Relaxed structures from a DFT study of these cases:
- MoO2Cl2 adsorbed on a full inhibitor layer of acetic acid (bound by AcOH + OH* → C2H3O2* + H2O; 5.4 per nm²), less one molecule per cell, on amorphous Al2O3 with 7.2 OH per nm²
- the reaction O-H* + MoO2Cl2 → O-MoO2Cl* + HCl at a full inhibitor layer of acetic acid (bound by AcOH + OH* → C2H3O2* + H2O; 5.4 per nm²), less one molecule per cell, on amorphous Al2O3 with 7.2 OH per nm²
- the reaction [C2H3O2]* + MoO2Cl2 → Cl* + [C2H3O2]MoO2Cl* at a full inhibitor layer of acetic acid (bound by AcOH + OH* → C2H3O2* + H2O; 5.4 per nm²), less one molecule per cell, on amorphous Al2O3 with 7.2 OH per nm²
- the reaction O-H* + MoO2Cl2 → O-MoO2Cl* + HCl at a full inhibitor layer of acetic acid (bound by AcOH + OH* → C2H3O2* + H2O; 5.4 per nm²) on amorphous Al2O3 with 7.2 OH per nm²
- the reaction [C2H3O2]* + MoO2Cl2 → Cl* + [C2H3O2]MoO2Cl* at a full inhibitor layer of acetic acid (bound by AcOH + OH* → C2H3O2* + H2O; 5.4 per nm²) on amorphous Al2O3 with 7.2 OH per nm²
- MoO2Cl2 adsorbed on a full inhibitor layer of acetic acid (bound by AcOH + OH* → C2H3O2* + H2O; 5.4 per nm²) on amorphous Al2O3 with 7.2 OH per nm²

They can include metastable forms and reference structures, such as a clean host or a free molecule. Learned potentials proposed many of the starting structures, and made any amorphous part.

A slab (Al36C10H24O66), relaxed in r2SCAN+rVV10 with the first 52 atoms held:
136
Lattice="10.3634 0 0 -0.0736 10.699 0 0 0 27.5" pbc="T T F"
H 0.559 4.656 6
H 9.607 0.713 6.199
H 5.632 10.403 6.731
O 0.467 5.129 6.829
O 9.748 10.666 6.761
H 9.216 6.821 7.071
O 5.081 10.394 7.52
H 5.85 3.325 7.611
H 1.074 0.032 7.696
O 8.667 6.339 7.703
O 9.895 2.857 7.856
O 7.309 9.059 7.923
O 7.394 1.112 8.008
O 5.21 2.731 8.013
O 2.407 3.369 8.13
Al 9.449 4.684 8.081
Al 1.776 5.05 8.104
O 2.843 6.349 8.106
Al 8.641 10.293 8.097
O 1.708 0.529 8.281
Al 1.059 2.227 8.485
Al 5.694 1.061 8.626
O 7.882 4.029 8.639
O 9.609 8.793 8.656
Al 8.473 2.212 8.85
Al 5.698 9.097 8.78
Al 8.071 7.672 8.858
O 3.776 9.044 9.201
Al 3.864 3.176 9.336
O 0.419 4.942 9.326
O 9.387 0.712 9.424
Al 3.141 7.388 9.432
O 4.031 1.361 9.509
O 6.329 7.542 9.528
Al 2.936 10.63 9.5
O 5.972 10.427 9.972
Al 6.879 4.149 10.114
O 0.801 2.328 10.245
O 5.134 4.168 10.174
Al 10.305 8.272 10.16
O 1.593 7.613 10.329
O 9.011 7.104 10.36
O 7.605 2.534 10.503
O 2.728 4.054 10.619
Al 0.226 0.58 10.739
O 4.096 6.629 10.674
Al 0.954 4.024 10.781
O 1.936 10.629 10.955
O 7.274 5.504 11.122
Al 5.875 6.843 11.183
O 9.971 9.604 11.252
Al 4.009 4.947 11.604
Al 5.889 10.164 11.634
Al 8.894 5.912 11.696
O 10.037 4.505 11.931
Al 8.058 1.856 12.094
Al 1.968 7.295 12.099
O 6.373 8.491 12.135
O 9.746 1.274 12.275
O 2.435 5.659 12.547
O 4.401 10.584 12.5
O 6.836 0.673 12.556
O 5.272 5.952 12.624
O 0.284 7.452 12.72
Al 2.558 10.388 12.672
O 4.538 3.627 12.784
Al 10.039 9.111 12.921
O 2.866 8.525 13.035
O 2.334 1.429 13.219
O 7.72 3.194 13.209
O 8.561 5.887 13.449
O 0.883 10.177 13.558
Al 3.512 2.576 13.748
Al 0.462 1.177 13.8
Al 6.067 3.448 13.768
Al 9.473 4.269 13.799
Al 6.907 8.56 13.861
O 8.684 8.556 13.93
Al 5.405 0.371 14
O 0.243 2.882 14.326
Al 2.113 5.4 14.27
Al 5.103 6.118 14.32
O 5.104 2.029 14.49
Al 9.658 6.937 14.459
H 1.532 3.324 14.625
O 0.408 5.493 14.591
O 2.523 3.72 14.681
O 5.499 7.796 14.668
Al 3.624 8.314 14.692
O 6.667 10.119 14.711
O 3.436 6.42 14.873
O 6.107 4.809 14.985
O 4.005 10.126 14.956
O 9.421 0.904 15.179
O 8.712 3.904 15.515
O 0.474 7.981 15.453
H 3.315 10.614 15.456
Al 8.023 0.036 15.719
O 1.947 1.007 15.83
O 8.384 6.659 15.87
Al 9.719 2.525 15.973
Al 7.563 5.073 16.042
O 2.507 8.48 16.155
C 1.299 8.165 16.384
O 7.021 1.238 16.675
H 8.568 7.063 16.739
C 1.893 1.837 16.761
O 0.864 2.57 16.982
O 8.266 9.542 16.968
H 5.713 10.014 17.335
H 3.484 3.047 17.429
H 3.837 1.307 17.504
H 5.498 8.26 17.457
O 8.766 2.233 17.604
C 7.585 1.826 17.665
C 3.07 2.062 17.662
O 6.899 4.975 17.683
C 0.86 8.027 17.8
C 7.506 8.823 17.762
H 0.425 7.035 17.95
C 6.03 9.121 17.866
H 0.052 8.734 17.991
O 8.999 5.148 18.413
O 7.981 7.886 18.385
H 1.688 8.187 18.484
C 7.804 5.121 18.648
H 2.748 2.081 18.703
H 5.953 2.663 18.696
C 6.791 1.998 18.913
H 5.761 9.183 18.922
H 6.378 1.035 19.215
H 7.403 2.421 19.703
C 7.234 5.281 20.026
H 6.267 4.791 20.128
H 7.095 6.352 20.179
H 7.941 4.918 20.769

A slab (Al36C10Cl2H24MoO68), relaxed in r2SCAN+rVV10 with the first 52 atoms held:
141
Lattice="10.3634 0 0 -0.0736 10.699 0 0 0 27.5" pbc="T T F"
H 0.559 4.656 6
H 9.607 0.713 6.199
H 5.632 10.403 6.731
O 0.467 5.129 6.829
O 9.748 10.666 6.761
H 9.216 6.821 7.071
O 5.081 10.394 7.52
H 5.85 3.325 7.611
H 1.074 0.032 7.696
O 8.667 6.339 7.703
O 9.895 2.857 7.856
O 7.309 9.059 7.923
O 7.394 1.112 8.008
O 5.21 2.731 8.013
O 2.407 3.369 8.13
Al 9.449 4.684 8.081
Al 1.776 5.05 8.104
O 2.843 6.349 8.106
Al 8.641 10.293 8.097
O 1.708 0.529 8.281
Al 1.059 2.227 8.485
Al 5.694 1.061 8.626
O 7.882 4.029 8.639
O 9.609 8.793 8.656
Al 8.473 2.212 8.85
Al 5.698 9.097 8.78
Al 8.071 7.672 8.858
O 3.776 9.044 9.201
Al 3.864 3.176 9.336
O 0.419 4.942 9.326
O 9.387 0.712 9.424
Al 3.141 7.388 9.432
O 4.031 1.361 9.509
O 6.329 7.542 9.528
Al 2.936 10.63 9.5
O 5.972 10.427 9.972
Al 6.879 4.149 10.114
O 0.801 2.328 10.245
O 5.134 4.168 10.174
Al 10.305 8.272 10.16
O 1.593 7.613 10.329
O 9.011 7.104 10.36
O 7.605 2.534 10.503
O 2.728 4.054 10.619
Al 0.226 0.58 10.739
O 4.096 6.629 10.674
Al 0.954 4.024 10.781
O 1.936 10.629 10.955
O 7.274 5.504 11.122
Al 5.875 6.843 11.183
O 9.971 9.604 11.252
Al 4.009 4.947 11.604
Al 5.894 10.166 11.644
Al 8.889 5.898 11.66
O 10.047 4.529 11.915
Al 8.061 1.868 12.1
Al 2.004 7.305 12.117
O 6.397 8.49 12.128
O 9.745 1.28 12.252
O 6.873 0.646 12.576
O 2.445 5.646 12.565
O 5.264 5.948 12.617
O 4.435 10.594 12.581
Al 2.572 10.45 12.684
O 4.534 3.616 12.782
O 0.347 7.513 12.775
Al 10.082 9.165 12.925
O 2.893 8.576 13.031
O 7.709 3.222 13.178
O 2.367 1.482 13.289
O 8.594 5.948 13.397
O 0.9 10.257 13.551
Al 0.451 1.271 13.777
Al 3.562 2.602 13.845
Al 6.078 3.486 13.755
Al 9.501 4.32 13.786
Al 6.953 8.544 13.85
O 8.739 8.619 13.949
Al 5.531 0.38 14.039
O 0.151 2.922 14.29
Al 2.131 5.354 14.29
Al 5.067 6.12 14.312
Al 9.686 6.969 14.411
O 5.198 2.039 14.498
O 0.438 5.545 14.6
O 5.525 7.789 14.623
Al 3.71 8.347 14.643
O 6.768 10.08 14.757
O 2.833 3.831 14.884
O 3.405 6.504 14.852
O 6.089 4.844 14.969
O 4.106 10.133 15.074
O 9.421 0.93 15.199
O 8.686 4.071 15.456
O 0.508 8.039 15.48
O 8.357 6.76 15.791
Al 8.153 10.515 15.769
O 1.891 0.845 15.915
Al 9.602 2.616 15.894
H 2.639 3.717 15.931
Al 7.524 5.193 16.016
O 2.528 8.612 16.115
C 1.43 7.917 16.296
H 8.345 7.501 16.431
Mo 3.204 0.065 16.648
O 8.583 9.17 16.89
O 7.096 0.647 16.987
O 4.215 1.323 17.118
O 0.464 2.878 17.126
O 8.302 2.459 17.34
O 2.472 3.807 17.316
H 2.243 6.324 17.392
H 0.457 6.428 17.483
C 1.383 6.998 17.454
H 6.107 10.252 17.511
O 6.787 5.209 17.627
C 7.394 1.698 17.687
C 1.416 3.362 17.812
Cl 5.333 9.187 17.891
C 9.063 9.574 18.07
O 9.499 0.023 18.243
H 1.517 7.585 18.366
H 5.777 2.664 18.597
O 8.784 5.339 18.611
C 7.562 5.351 18.68
Cl 2.199 10.204 18.694
H 9.249 7.541 18.793
C 6.586 1.992 18.899
C 9.048 8.546 19.155
H 6.135 1.092 19.311
C 1.213 3.374 19.295
H 0.359 4.021 19.512
H 0.946 2.367 19.617
H 7.212 2.496 19.632
H 8.04 8.539 19.581
H 2.101 3.724 19.814
H 6.311 6.532 19.915
H 9.75 8.829 19.936
C 6.812 5.562 19.964
H 6.027 4.814 20.074
H 7.488 5.541 20.815

A slab (Al36C10ClH23MoO68), relaxed in r2SCAN+rVV10 with the first 52 atoms held:
139
Lattice="10.3634 0 0 -0.0736 10.699 0 0 0 27.5" pbc="T T F"
H 0.559 4.656 6
H 9.607 0.713 6.199
H 5.632 10.403 6.731
O 0.467 5.129 6.829
O 9.748 10.666 6.761
H 9.216 6.821 7.071
O 5.081 10.394 7.52
H 5.85 3.325 7.611
H 1.074 0.032 7.696
O 8.667 6.339 7.703
O 9.895 2.857 7.856
O 7.309 9.059 7.923
O 7.394 1.112 8.008
O 5.21 2.731 8.013
O 2.407 3.369 8.13
Al 9.449 4.684 8.081
Al 1.776 5.05 8.104
O 2.843 6.349 8.106
Al 8.641 10.293 8.097
O 1.708 0.529 8.281
Al 1.059 2.227 8.485
Al 5.694 1.061 8.626
O 7.882 4.029 8.639
O 9.609 8.793 8.656
Al 8.473 2.212 8.85
Al 5.698 9.097 8.78
Al 8.071 7.672 8.858
O 3.776 9.044 9.201
Al 3.864 3.176 9.336
O 0.419 4.942 9.326
O 9.387 0.712 9.424
Al 3.141 7.388 9.432
O 4.031 1.361 9.509
O 6.329 7.542 9.528
Al 2.936 10.63 9.5
O 5.972 10.427 9.972
Al 6.879 4.149 10.114
O 0.801 2.328 10.245
O 5.134 4.168 10.174
Al 10.305 8.272 10.16
O 1.593 7.613 10.329
O 9.011 7.104 10.36
O 7.605 2.534 10.503
O 2.728 4.054 10.619
Al 0.226 0.58 10.739
O 4.096 6.629 10.674
Al 0.954 4.024 10.781
O 1.936 10.629 10.955
O 7.274 5.504 11.122
Al 5.875 6.843 11.183
O 9.971 9.604 11.252
Al 4.009 4.947 11.604
Al 5.884 10.16 11.642
Al 8.891 5.904 11.669
O 10.041 4.527 11.906
Al 8.056 1.869 12.092
Al 1.996 7.295 12.113
O 6.391 8.491 12.137
O 9.732 1.27 12.238
O 6.864 0.651 12.562
O 2.439 5.638 12.562
O 5.268 5.945 12.615
O 4.43 10.588 12.591
O 0.331 7.487 12.745
Al 2.564 10.44 12.7
O 4.524 3.608 12.782
Al 10.073 9.138 12.92
O 2.881 8.571 13.036
O 7.718 3.221 13.172
O 2.383 1.435 13.426
O 8.59 5.928 13.412
O 0.882 10.243 13.546
Al 6.084 3.49 13.74
Al 0.406 1.25 13.762
Al 9.491 4.301 13.779
Al 3.577 2.605 13.887
Al 6.952 8.557 13.863
O 8.736 8.586 13.945
Al 5.556 0.399 14.02
O 0.155 2.913 14.239
Al 2.13 5.35 14.293
Al 5.084 6.117 14.311
Al 9.692 6.952 14.422
O 5.223 2.045 14.489
O 0.434 5.523 14.599
O 5.525 7.796 14.641
Al 3.688 8.313 14.644
O 3.422 6.482 14.828
O 6.781 10.104 14.752
O 2.87 3.852 14.912
O 6.113 4.843 14.95
O 4.119 10.133 15.101
O 9.488 0.917 15.211
O 0.562 8.002 15.432
O 8.704 4.025 15.483
O 8.381 6.735 15.82
Al 8.135 10.583 15.794
Al 9.706 2.614 15.912
H 2.77 3.868 15.971
Al 7.542 5.166 16.011
O 2.584 8.501 16.141
H 8.314 7.503 16.425
C 1.395 8.027 16.352
O 1.75 0.244 16.674
Mo 3.414 0.005 16.754
O 7.189 0.879 16.91
O 4.042 1.555 16.945
O 0.813 2.882 16.857
O 8.431 9.198 16.905
O 2.533 4.159 17.354
O 8.648 2.446 17.495
O 6.74 5.123 17.588
C 7.617 1.779 17.715
C 1.491 3.565 17.698
H 0.131 7.022 17.749
C 1.1 7.515 17.714
H 1.889 6.816 18
C 8.783 9.539 18.152
H 1.133 8.351 18.419
O 9.438 10.535 18.382
H 5.872 2.51 18.624
C 7.407 5.319 18.703
O 8.624 5.441 18.737
Cl 3.999 9.664 18.685
C 6.802 2.025 18.936
C 1.011 3.605 19.112
H 0.054 4.133 19.138
H 8.631 7.61 19.078
H 7.17 8.588 19.136
C 8.26 8.627 19.216
H 6.531 1.072 19.391
H 0.819 2.584 19.448
H 7.339 2.654 19.639
H 1.732 4.1 19.757
H 5.701 4.74 19.874
C 6.538 5.433 19.924
H 6.115 6.441 19.945
H 8.549 8.995 20.198
H 7.125 5.283 20.827

A slab (Al36C10H24O66), relaxed in r2SCAN+rVV10 with the first 52 atoms held:
136
Lattice="10.3634 0 0 -0.0736 10.699 0 0 0 27.5" pbc="T T F"
H 0.559 4.656 6
H 9.607 0.713 6.199
H 5.632 10.403 6.731
O 0.467 5.129 6.829
O 9.748 10.666 6.761
H 9.216 6.821 7.071
O 5.081 10.394 7.52
H 5.85 3.325 7.611
H 1.074 0.032 7.696
O 8.667 6.339 7.703
O 9.895 2.857 7.856
O 7.309 9.059 7.923
O 7.394 1.112 8.008
O 5.21 2.731 8.013
O 2.407 3.369 8.13
Al 9.449 4.684 8.081
Al 1.776 5.05 8.104
O 2.843 6.349 8.106
Al 8.641 10.293 8.097
O 1.708 0.529 8.281
Al 1.059 2.227 8.485
Al 5.694 1.061 8.626
O 7.882 4.029 8.639
O 9.609 8.793 8.656
Al 8.473 2.212 8.85
Al 5.698 9.097 8.78
Al 8.071 7.672 8.858
O 3.776 9.044 9.201
Al 3.864 3.176 9.336
O 0.419 4.942 9.326
O 9.387 0.712 9.424
Al 3.141 7.388 9.432
O 4.031 1.361 9.509
O 6.329 7.542 9.528
Al 2.936 10.63 9.5
O 5.972 10.427 9.972
Al 6.879 4.149 10.114
O 0.801 2.328 10.245
O 5.134 4.168 10.174
Al 10.305 8.272 10.16
O 1.593 7.613 10.329
O 9.011 7.104 10.36
O 7.605 2.534 10.503
O 2.728 4.054 10.619
Al 0.226 0.58 10.739
O 4.096 6.629 10.674
Al 0.954 4.024 10.781
O 1.936 10.629 10.955
O 7.274 5.504 11.122
Al 5.875 6.843 11.183
O 9.971 9.604 11.252
Al 4.009 4.947 11.604
Al 5.892 10.173 11.639
Al 8.893 5.905 11.675
O 10.04 4.51 11.927
Al 8.074 1.853 12.104
Al 1.975 7.305 12.102
O 6.374 8.49 12.129
O 9.76 1.27 12.288
O 2.432 5.661 12.543
O 4.416 10.593 12.526
O 6.851 0.665 12.575
O 5.271 5.946 12.616
O 0.296 7.475 12.735
Al 2.564 10.404 12.673
O 4.532 3.627 12.796
Al 10.047 9.137 12.921
O 2.876 8.535 13.035
O 2.348 1.439 13.227
O 7.724 3.204 13.208
O 8.567 5.908 13.419
O 0.894 10.187 13.56
Al 3.523 2.574 13.771
Al 6.071 3.456 13.762
Al 9.465 4.289 13.789
Al 0.477 1.182 13.863
Al 6.905 8.55 13.852
O 8.689 8.586 13.932
Al 5.445 0.368 14.03
O 0.191 2.894 14.342
Al 2.106 5.392 14.261
Al 5.079 6.12 14.307
Al 9.659 6.954 14.422
O 5.13 2.034 14.51
O 0.406 5.515 14.59
H 1.533 3.323 14.674
O 2.511 3.713 14.704
O 5.486 7.792 14.651
Al 3.634 8.327 14.691
O 6.688 10.085 14.747
O 3.419 6.421 14.868
O 6.084 4.819 14.969
O 4.021 10.13 14.98
O 9.329 0.915 15.17
H 3.298 10.597 15.442
O 8.693 4.009 15.506
O 0.453 8.005 15.454
O 1.741 0.981 15.736
O 8.321 6.726 15.809
Al 8.028 10.552 15.779
Al 9.587 2.541 15.943
Al 7.517 5.151 16.02
O 2.497 8.471 16.14
C 1.336 8.001 16.345
H 8.272 7.478 16.43
C 1.63 1.636 16.797
O 8.384 9.19 16.904
O 7.1 0.803 16.976
O 0.69 2.475 17.014
O 8.518 2.427 17.507
H 3.482 0.875 17.588
O 6.749 5.094 17.622
C 7.505 1.738 17.743
H 0.119 6.888 17.727
C 1.057 7.437 17.7
C 2.621 1.459 17.907
H 1.882 6.78 17.98
C 8.933 9.54 18.067
O 9.679 10.496 18.169
H 2.932 2.437 18.275
H 1.039 8.257 18.423
H 2.111 0.946 18.725
H 5.835 2.631 18.651
C 7.476 5.329 18.695
O 8.687 5.477 18.662
C 6.688 2.021 18.96
H 8.736 7.643 19.055
C 8.511 8.696 19.231
H 7.426 8.779 19.34
H 6.303 1.094 19.382
H 7.273 2.574 19.69
H 5.815 4.795 19.966
C 6.678 5.458 19.966
H 6.299 6.482 20.02
H 9.001 9.035 20.139
H 7.313 5.28 20.831

A slab (Al36C10Cl2H24MoO68), relaxed in r2SCAN+rVV10 with the first 52 atoms held:
141
Lattice="10.3634 0 0 -0.0736 10.699 0 0 0 27.5" pbc="T T F"
H 0.559 4.656 6
H 9.607 0.713 6.199
H 5.632 10.403 6.731
O 0.467 5.129 6.829
O 9.748 10.666 6.761
H 9.216 6.821 7.071
O 5.081 10.394 7.52
H 5.85 3.325 7.611
H 1.074 0.032 7.696
O 8.667 6.339 7.703
O 9.895 2.857 7.856
O 7.309 9.059 7.923
O 7.394 1.112 8.008
O 5.21 2.731 8.013
O 2.407 3.369 8.13
Al 9.449 4.684 8.081
Al 1.776 5.05 8.104
O 2.843 6.349 8.106
Al 8.641 10.293 8.097
O 1.708 0.529 8.281
Al 1.059 2.227 8.485
Al 5.694 1.061 8.626
O 7.882 4.029 8.639
O 9.609 8.793 8.656
Al 8.473 2.212 8.85
Al 5.698 9.097 8.78
Al 8.071 7.672 8.858
O 3.776 9.044 9.201
Al 3.864 3.176 9.336
O 0.419 4.942 9.326
O 9.387 0.712 9.424
Al 3.141 7.388 9.432
O 4.031 1.361 9.509
O 6.329 7.542 9.528
Al 2.936 10.63 9.5
O 5.972 10.427 9.972
Al 6.879 4.149 10.114
O 0.801 2.328 10.245
O 5.134 4.168 10.174
Al 10.305 8.272 10.16
O 1.593 7.613 10.329
O 9.011 7.104 10.36
O 7.605 2.534 10.503
O 2.728 4.054 10.619
Al 0.226 0.58 10.739
O 4.096 6.629 10.674
Al 0.954 4.024 10.781
O 1.936 10.629 10.955
O 7.274 5.504 11.122
Al 5.875 6.843 11.183
O 9.971 9.604 11.252
Al 4.009 4.947 11.604
Al 5.907 10.166 11.62
Al 8.887 5.897 11.671
O 10.037 4.512 11.932
Al 8.084 1.861 12.101
Al 1.99 7.326 12.12
O 6.387 8.492 12.11
O 9.76 1.26 12.302
O 4.415 10.609 12.436
O 2.411 5.664 12.534
O 6.845 0.683 12.554
O 5.274 5.934 12.604
Al 2.585 10.4 12.719
O 4.513 3.628 12.781
O 0.334 7.522 12.83
Al 10.041 9.171 12.934
O 2.909 8.522 13.07
O 2.323 1.469 13.191
O 7.72 3.209 13.208
O 8.575 5.932 13.417
O 0.899 10.192 13.59
Al 6.054 3.452 13.733
Al 3.492 2.593 13.759
Al 9.446 4.302 13.801
Al 6.907 8.564 13.826
Al 5.411 0.406 13.933
Al 0.512 1.197 13.881
O 8.679 8.609 13.951
Al 2.092 5.426 14.258
Al 5.075 6.105 14.29
O 0.152 2.901 14.352
Al 9.652 6.975 14.448
O 5.105 2.043 14.485
O 0.394 5.536 14.618
O 5.544 7.76 14.621
H 1.516 3.352 14.673
O 2.488 3.738 14.695
Al 3.739 8.319 14.732
O 6.61 10.109 14.695
O 3.418 6.437 14.833
O 3.874 10.213 14.752
O 6.057 4.792 14.94
O 9.296 0.906 15.23
O 8.667 4.017 15.53
H 3.444 10.56 15.547
O 1.697 1.068 15.689
O 0.224 8.07 15.733
Al 7.895 10.637 15.746
O 8.263 6.683 15.836
Al 9.563 2.549 15.956
Al 7.445 5.114 16.034
H 8.056 7.453 16.387
C 1.649 1.751 16.738
O 6.983 0.956 16.889
Cl 3.45 8.459 16.933
O 7.957 9.217 16.902
O 0.674 2.53 17.022
H 0.7 5.869 16.984
C 0.429 7.986 16.965
H 3.637 2.229 17.242
O 8.524 2.415 17.543
O 6.569 5.007 17.563
C 2.798 1.691 17.697
C 7.453 1.803 17.73
C 0.578 6.693 17.683
O 0.463 9.08 17.657
H 3.111 0.654 17.837
C 7.984 9.426 18.174
H 10.036 6.503 18.272
H 1.424 6.759 18.366
H 6.195 8.313 18.48
H 2.542 2.147 18.649
H 5.746 2.584 18.668
O 8.771 10.275 18.655
C 6.992 5.384 18.751
C 6.653 2.051 18.961
O 8.154 5.672 18.985
C 7.066 8.651 19.04
H 6.345 1.103 19.4
H 7.614 7.784 19.425
H 5.179 6.23 19.467
Mo 0.309 9.728 19.563
H 7.219 2.645 19.673
H 5.352 4.533 19.841
C 5.901 5.472 19.782
H 6.78 9.251 19.902
O 0.53 0.658 19.955
Cl 2.412 8.983 20.038
H 6.312 5.728 20.755
O 9.801 8.93 20.761

A slab (Al36C10H24O66), relaxed in r2SCAN+rVV10 with the first 52 atoms held:
136
Lattice="10.3634 0 0 -0.0736 10.699 0 0 0 27.5" pbc="T T F"
H 0.559 4.656 6
H 9.607 0.713 6.199
H 5.632 10.403 6.731
O 0.467 5.129 6.829
O 9.748 10.666 6.761
H 9.216 6.821 7.071
O 5.081 10.394 7.52
H 5.85 3.325 7.611
H 1.074 0.032 7.696
O 8.667 6.339 7.703
O 9.895 2.857 7.856
O 7.309 9.059 7.923
O 7.394 1.112 8.008
O 5.21 2.731 8.013
O 2.407 3.369 8.13
Al 9.449 4.684 8.081
Al 1.776 5.05 8.104
O 2.843 6.349 8.106
Al 8.641 10.293 8.097
O 1.708 0.529 8.281
Al 1.059 2.227 8.485
Al 5.694 1.061 8.626
O 7.882 4.029 8.639
O 9.609 8.793 8.656
Al 8.473 2.212 8.85
Al 5.698 9.097 8.78
Al 8.071 7.672 8.858
O 3.776 9.044 9.201
Al 3.864 3.176 9.336
O 0.419 4.942 9.326
O 9.387 0.712 9.424
Al 3.141 7.388 9.432
O 4.031 1.361 9.509
O 6.329 7.542 9.528
Al 2.936 10.63 9.5
O 5.972 10.427 9.972
Al 6.879 4.149 10.114
O 0.801 2.328 10.245
O 5.134 4.168 10.174
Al 10.305 8.272 10.16
O 1.593 7.613 10.329
O 9.011 7.104 10.36
O 7.605 2.534 10.503
O 2.728 4.054 10.619
Al 0.226 0.58 10.739
O 4.096 6.629 10.674
Al 0.954 4.024 10.781
O 1.936 10.629 10.955
O 7.274 5.504 11.122
Al 5.875 6.843 11.183
O 9.971 9.604 11.252
Al 4.009 4.947 11.604
Al 5.892 10.168 11.637
Al 8.893 5.905 11.685
O 10.04 4.506 11.93
Al 8.068 1.857 12.101
Al 1.974 7.3 12.1
O 6.371 8.489 12.135
O 9.755 1.268 12.286
O 4.407 10.593 12.508
O 6.836 0.682 12.557
O 2.435 5.661 12.551
O 5.272 5.945 12.621
O 0.296 7.468 12.737
Al 2.564 10.394 12.671
O 4.533 3.624 12.785
Al 10.042 9.13 12.919
O 2.876 8.528 13.03
O 2.335 1.435 13.215
O 7.723 3.2 13.217
O 8.566 5.895 13.432
O 0.895 10.175 13.566
Al 0.475 1.174 13.838
Al 3.51 2.576 13.752
Al 6.064 3.445 13.761
Al 9.473 4.28 13.801
Al 6.905 8.551 13.865
O 8.686 8.581 13.917
Al 5.42 0.372 14.011
O 0.21 2.883 14.341
Al 2.104 5.403 14.275
Al 5.083 6.118 14.312
Al 9.663 6.958 14.433
O 5.107 2.033 14.501
H 1.53 3.325 14.648
O 0.402 5.506 14.594
O 2.513 3.718 14.689
O 5.486 7.79 14.66
Al 3.622 8.316 14.691
O 6.672 10.107 14.708
O 3.424 6.423 14.879
O 6.082 4.806 14.98
O 4.013 10.127 14.961
O 9.388 0.889 15.186
O 8.704 3.951 15.534
O 0.414 7.992 15.511
H 3.313 10.602 15.452
Al 7.985 10.618 15.747
O 1.838 0.993 15.764
O 8.333 6.704 15.788
Al 9.652 2.514 15.966
Al 7.537 5.122 15.995
O 2.477 8.52 16.121
C 1.254 8.309 16.39
H 8.496 7.147 16.639
O 7.046 1.039 16.793
C 1.788 1.753 16.758
O 8.27 9.371 16.943
O 0.797 2.526 16.995
H 3.815 2.194 17.179
H 6.233 7.866 17.416
O 8.683 2.304 17.585
H 5.574 9.469 17.646
C 2.946 1.792 17.709
C 7.556 1.768 17.712
O 6.938 5.085 17.665
C 0.817 8.485 17.804
H 0.217 9.397 17.873
H 3.198 0.774 18.013
H 0.152 7.673 18.102
C 6.261 8.732 18.077
C 7.629 9.362 18.119
O 8.443 6.505 18.528
H 1.674 8.553 18.468
H 2.728 2.405 18.579
C 7.488 5.755 18.663
H 6.151 2.905 18.772
C 6.754 2.009 18.943
H 6.099 1.165 19.142
H 5.926 8.475 19.079
O 8.093 9.872 19.113
H 7.416 2.187 19.785
H 5.763 5.403 19.894
C 6.84 5.529 19.999
H 7.242 4.61 20.43
H 7.076 6.353 20.667
